Relaxed crystal structures

MgHgSnSe4 (I-4), relaxed in r2SCAN+rVV10:
{"group": "I-4", "cell": {"a": 5.769, "c": 11.667}, "sites": [["Mg", "2a", 0, 0, 0], ["Hg", "2c", 0, 0.5, 0.25], ["Sn", "2b", 0, 0, 0.5], ["Se", "8g", 0.2153, 0.2772, 0.6326]]}

Cs2Mg3SnP4 (P-3m1), relaxed in r2SCAN+rVV10:
{"group": "P-3m1", "cell": {"a": 8.587, "c": 8.623}, "sites": [["Cs", "1a", 0, 0, 0], ["Cs", "3e", 0.5, 0, 0], ["Sn", "2d", "1/3", "2/3", 0.6171], ["Mg", "6i", 0.8326, 0.1674, 0.6136], ["P", "2d", "1/3", "2/3", 0.3173], ["P", "6i", 0.8326, 0.1674, 0.3035]]}
